Relaxed crystal structures

Ni3Al9O16 (P1), relaxed in r2SCAN:
{"group": "P1", "cell": {"a": 5.667, "b": 5.678, "c": 8.137, "alpha": 89.71, "beta": 88.45, "gamma": 89.53}, "sites": [["Ni", "1a", 0, 0, 0], ["Ni", "1a", 0.0637, 0.4984, 0.7307], ["Ni", "1a", 0.6124, 0.9918, 0.206], ["Al", "1a", 0.0674, 0.756, 0.355], ["Al", "1a", 0.0686, 0.2443, 0.3566], ["Al", "1a", 0.3023, 0.9975, 0.6018], ["Al", "1a", 0.3101, 0.4966, 0.1029], ["Al", "1a", 0.5491, 0.7466, 0.8517], ["Al", "1a", 0.5496, 0.2431, 0.8542], ["Al", "1a", 0.5588, 0.4974, 0.4773], ["Al", "1a", 0.8084, 0.4969, 0.1013], ["Al", "1a", 0.8088, 0.9991, 0.6], ["O", "1a", 0.0545, 0.2249, 0.5886], ["O", "1a", 0.0538, 0.7721, 0.587], ["O", "1a", 0.06, 0.7138, 0.1276], ["O", "1a", 0.064, 0.2819, 0.1295], ["O", "1a", 0.2913, 0.9975, 0.3694], ["O", "1a", 0.2981, 0.4985, 0.352], ["O", "1a", 0.3296, 0.9969, 0.8306], ["O", "1a", 0.3354, 0.495, 0.8695], ["O", "1a", 0.5529, 0.714, 0.0822], ["O", "1a", 0.5545, 0.2365, 0.6058], ["O", "1a", 0.5544, 0.7577, 0.6052], ["O", "1a", 0.5592, 0.2783, 0.0866], ["O", "1a", 0.7679, 0.993, 0.8248], ["O", "1a", 0.7792, 0.4939, 0.8627], ["O", "1a", 0.8211, 0.5016, 0.3502], ["O", "1a", 0.8438, 0.0049, 0.3742]]}

Ni3Ta7O20 (C2/m), relaxed in r2SCAN:
{"group": "I2/m", "cell": {"a": 7.333, "b": 6.715, "c": 15.171, "beta": 114.22}, "sites": [["Ni", "2a", 0, 0, 0], ["Ni", "4i", 0.4888, 0, 0.1938], ["Ta", "4i", -0.0081, 0, 0.1961], ["Ta", "4i", -0.0048, 0, 0.3932], ["Ta", "4i", 0.4935, 0, 0.3925], ["Ta", "2d", 0.5, 0, 0], ["O", "4i", 0.3006, 0, 0.0519], ["O", "4i", 0.2942, 0, 0.263], ["O", "4i", 0.3067, 0, 0.462], ["O", "4i", 0.2959, 0, 0.6541], ["O", "4i", 0.298, 0, 0.8627], ["O", "8j", 0.0056, 0.2051, 0.1063], ["O", "8j", -0.0005, 0.1964, 0.3006], ["O", "4h", 0.5, 0.306, 0]]}

Ni5Ta3O12 (R3c), relaxed in r2SCAN:
{"group": "R3c", "cell": {"a": 10.24, "c": 14.092}, "sites": [["Ni", "6a", 0, 0, 0], ["Ta", "18b", 0.5035, 0.011, 0.0018], ["Ni", "6a", 0, 0, 0.3091], ["Ni", "18b", 0.5, 0.006, 0.2943], ["O", "18b", 0.9768, 0.8148, 0.0682], ["O", "18b", 0.4841, 0.8336, 0.0636], ["O", "18b", 0.9834, 0.3258, 0.0694], ["O", "18b", 0.4869, 0.3276, 0.0718]]}

Ni5Ta3O12 (Cc), relaxed in r2SCAN+U:
{"group": "Cc", "cell": {"a": 11.102, "b": 10.206, "c": 7.636, "beta": 96.97}, "sites": [["Ni", "4a", 0, 0.0042, 0], ["Ni", "4a", 0.0025, 0.495, 0.014], ["Ni", "4a", 0.0497, 0.252, 0.2162], ["Ni", "4a", 0.2389, 0.251, 0.0255], ["Ni", "4a", 0.2615, 0.2642, 0.4855], ["Ta", "4a", 0.0411, 0.2526, 0.704], ["Ta", "4a", 0.2937, 0.0136, 0.7164], ["Ta", "4a", 0.295, 0.4745, 0.6896], ["O", "4a", 0.0656, 0.1795, 0.9403], ["O", "4a", 0.0733, 0.3243, 0.4708], ["O", "4a", 0.1461, 0.096, 0.6223], ["O", "4a", 0.1569, 0.4097, 0.1281], ["O", "4a", 0.2114, 0.334, 0.789], ["O", "4a", 0.2243, 0.1538, 0.2525], ["O", "4a", 0.3146, 0.0721, 0.9546], ["O", "4a", 0.3204, 0.441, 0.4385], ["O", "4a", 0.3979, 0.1465, 0.6173], ["O", "4a", 0.3989, 0.3448, 0.1208], ["O", "4a", 0.466, 0.4206, 0.7536], ["O", "4a", 0.4677, 0.0826, 0.2625]]}

Ni3Nb7O20 (P-1), relaxed in r2SCAN:
{"group": "P-1", "cell": {"a": 6.751, "b": 7.324, "c": 7.712, "alpha": 85.83, "beta": 64.26, "gamma": 89.9}, "sites": [["Ni", "1a", 0, 0, 0], ["Ni", "2i", 0.1942, 0.7027, 0.6102], ["Nb", "1c", 0, 0.5, 0], ["Nb", "2i", 0.1671, 0.1992, 0.6151], ["Nb", "2i", 0.4103, 0.397, 0.2117], ["Nb", "2i", 0.4113, 0.8998, 0.2149], ["O", "2i", 0.0534, 0.7506, 0.8943], ["O", "2i", 0.1046, 0.9032, 0.2067], ["O", "2i", 0.1107, 0.3032, 0.3975], ["O", "2i", 0.1363, 0.4354, 0.7247], ["O", "2i", 0.2593, 0.9663, 0.4747], ["O", "2i", 0.3052, 0.1006, 0.7854], ["O", "2i", 0.3075, 0.4991, 0.9997], ["O", "2i", 0.3482, 0.6435, 0.309], ["O", "2i", 0.4659, 0.156, 0.0752], ["O", "2i", 0.4937, 0.3004, 0.3999]]}

Ni3Nb7O20 (Amm2), relaxed in r2SCAN:
{"group": "Amm2", "cell": {"a": 30.374, "b": 6.67, "c": 6.721}, "sites": [["Ni", "2a", 0, 0, 0], ["Ni", "2b", 0.5, 0, 0.0099], ["Ni", "4c", 0.1494, 0, 0.5071], ["Ni", "4c", 0.2997, 0, 0.0101], ["Nb", "4c", 0.0504, 0, 0.4818], ["Nb", "4c", 0.0989, 0, 0.9745], ["Nb", "4c", 0.2003, 0, 0.04], ["Nb", "4c", 0.2484, 0, 0.5327], ["Nb", "4c", 0.3463, 0, 0.4879], ["Nb", "4c", 0.3996, 0, 0.9804], ["Nb", "4c", 0.4529, 0, 0.4891], ["O", "4c", 0.0514, 0, 0.2005], ["O", "4c", 0.051, 0, 0.7984], ["O", "4c", 0.1494, 0, 0.1993], ["O", "4c", 0.1501, 0, 0.8154], ["O", "4c", 0.2483, 0, 0.8117], ["O", "4c", 0.2486, 0, 0.2144], ["O", "4c", 0.3521, 0, 0.2078], ["O", "4c", 0.3517, 0, 0.8043], ["O", "4c", 0.4476, 0, 0.2093], ["O", "4c", 0.4479, 0, 0.8049], ["O", "4d", 0, 0.191, 0.4997], ["O", "4e", 0.5, 0.2046, 0.509], ["O", "8f", 0.0977, 0.2024, 0.506], ["O", "8f", 0.2013, 0.2019, 0.5076], ["O", "8f", 0.2995, 0.1963, 0.5092], ["O", "8f", 0.3994, 0.1998, 0.5092]]}

Ni3W7O20 (Cmmm), relaxed in r2SCAN:
{"group": "Cmmm", "cell": {"a": 6.621, "b": 6.683, "c": 14.56}, "sites": [["Ni", "2a", 0, 0, 0], ["Ni", "4l", 0, 0.5, 0.2973], ["W", "4l", 0, 0.5, 0.0899], ["W", "4k", 0, 0, 0.2097], ["W", "4k", 0, 0, 0.389], ["W", "2c", 0.5, 0, 0.5], ["O", "4g", 0.2817, 0, 0], ["O", "8o", 0.2836, 0, 0.1937], ["O", "8o", 0.2858, 0, 0.4056], ["O", "8n", 0, 0.2182, 0.1062], ["O", "8n", 0, 0.2182, 0.2996], ["O", "4j", 0, 0.2016, 0.5]]}

Ni3W7O20 (C2/m), relaxed in r2SCAN:
{"group": "I2/m", "cell": {"a": 7.29, "b": 6.674, "c": 14.443, "beta": 113.46}, "sites": [["Ni", "2a", 0, 0, 0], ["Ni", "4i", 0.4901, 0, 0.1998], ["W", "4i", 0.0018, 0, 0.2067], ["W", "4i", -0.0245, 0, 0.3835], ["W", "4i", 0.4954, 0, 0.4113], ["W", "2d", 0.5, 0, 0], ["O", "4i", 0.3062, 0, 0.0535], ["O", "4i", 0.2835, 0, 0.2668], ["O", "4i", 0.2683, 0, 0.4551], ["O", "4i", 0.298, 0, 0.6516], ["O", "4i", 0.2933, 0, 0.8644], ["O", "8j", 0.0041, 0.208, 0.1041], ["O", "8j", -0.0082, 0.2168, 0.2968], ["O", "4h", 0.5, 0.3025, 0]]}

Ni5Ta3O12 (R-3), relaxed in r2SCAN:
{"group": "R-3", "cell": {"a": 10.233, "c": 14.124}, "sites": [["Ni", "6c", 0, 0, 0.3519], ["Ni", "18f", 0.5022, 0.0064, 0.3509], ["Ni", "6c", 0, 0, 0.1494], ["Ta", "18f", 0.508, 0.0136, 0.1484], ["O", "18f", 0.8404, 0.9955, 0.2539], ["O", "18f", 0.3431, 0.998, 0.2449], ["O", "18f", 0.8517, 0.4984, 0.2479], ["O", "18f", 0.3389, 0.4912, 0.2431]]}

Ni5Ta3O12 (P1), relaxed in r2SCAN:
{"group": "P1", "cell": {"a": 7.484, "b": 7.505, "c": 7.726, "alpha": 84.25, "beta": 84.76, "gamma": 84.9}, "sites": [["Ni", "1a", 0, 0, 0], ["Ni", "1a", 0.0031, 0.4834, 0.5098], ["Ni", "1a", 0.2869, 0.2939, 0.7916], ["Ni", "1a", 0.2999, 0.7919, 0.3028], ["Ni", "1a", 0.4971, 0.5134, 0.9997], ["Ni", "1a", 0.5027, 0.9888, 0.5067], ["Ni", "1a", 0.7999, 0.7779, 0.7953], ["Ni", "1a", 0.8053, 0.3066, 0.8135], ["Ni", "1a", 0.8088, 0.283, 0.2865], ["Ni", "1a", 0.9834, 0.4795, 0.9857], ["Ta", "1a", 0.2952, 0.3038, 0.2745], ["Ta", "1a", 0.298, 0.7657, 0.8223], ["Ta", "1a", 0.5035, 0.0106, 0.9829], ["Ta", "1a", 0.5172, 0.4709, 0.4987], ["Ta", "1a", 0.8155, 0.7793, 0.2906], ["Ta", "1a", 0.9923, 0.9906, 0.5239], ["O", "1a", 0.0478, 0.8881, 0.2537], ["O", "1a", 0.0494, 0.3911, 0.7443], ["O", "1a", 0.0576, 0.737, 0.9013], ["O", "1a", 0.0692, 0.2186, 0.3973], ["O", "1a", 0.2357, 0.8875, 0.5701], ["O", "1a", 0.2414, 0.3926, 0.0516], ["O", "1a", 0.2519, 0.5343, 0.3837], ["O", "1a", 0.2528, 0.0364, 0.8964], ["O", "1a", 0.3805, 0.5527, 0.7006], ["O", "1a", 0.3919, 0.75, 0.0567], ["O", "1a", 0.395, 0.0571, 0.2247], ["O", "1a", 0.3994, 0.2404, 0.5443], ["O", "1a", 0.5453, 0.8876, 0.7605], ["O", "1a", 0.5482, 0.2415, 0.8941], ["O", "1a", 0.5498, 0.3795, 0.2581], ["O", "1a", 0.5662, 0.7241, 0.3994], ["O", "1a", 0.7284, 0.896, 0.0761], ["O", "1a", 0.7384, 0.5493, 0.902], ["O", "1a", 0.7476, 0.3903, 0.5564], ["O", "1a", 0.7566, 0.0347, 0.4068], ["O", "1a", 0.8951, 0.5453, 0.2452], ["O", "1a", 0.8981, 0.2347, 0.0531], ["O", "1a", 0.8993, 0.0451, 0.7433], ["O", "1a", 0.9037, 0.7407, 0.543]]}

Ni5Ta3O12 (R-3), relaxed in r2SCAN+U:
{"group": "R-3", "cell": {"a": 10.237, "c": 14.184}, "sites": [["Ni", "6c", 0, 0, 0.3493], ["Ni", "18f", 0.5003, 0.0054, 0.3513], ["Ni", "6c", 0, 0, 0.1484], ["Ta", "18f", 0.5049, 0.0101, 0.1492], ["O", "18f", 0.8403, 0.995, 0.252], ["O", "18f", 0.3433, 0.9971, 0.2469], ["O", "18f", 0.8533, 0.499, 0.2481], ["O", "18f", 0.34, 0.4944, 0.2444]]}
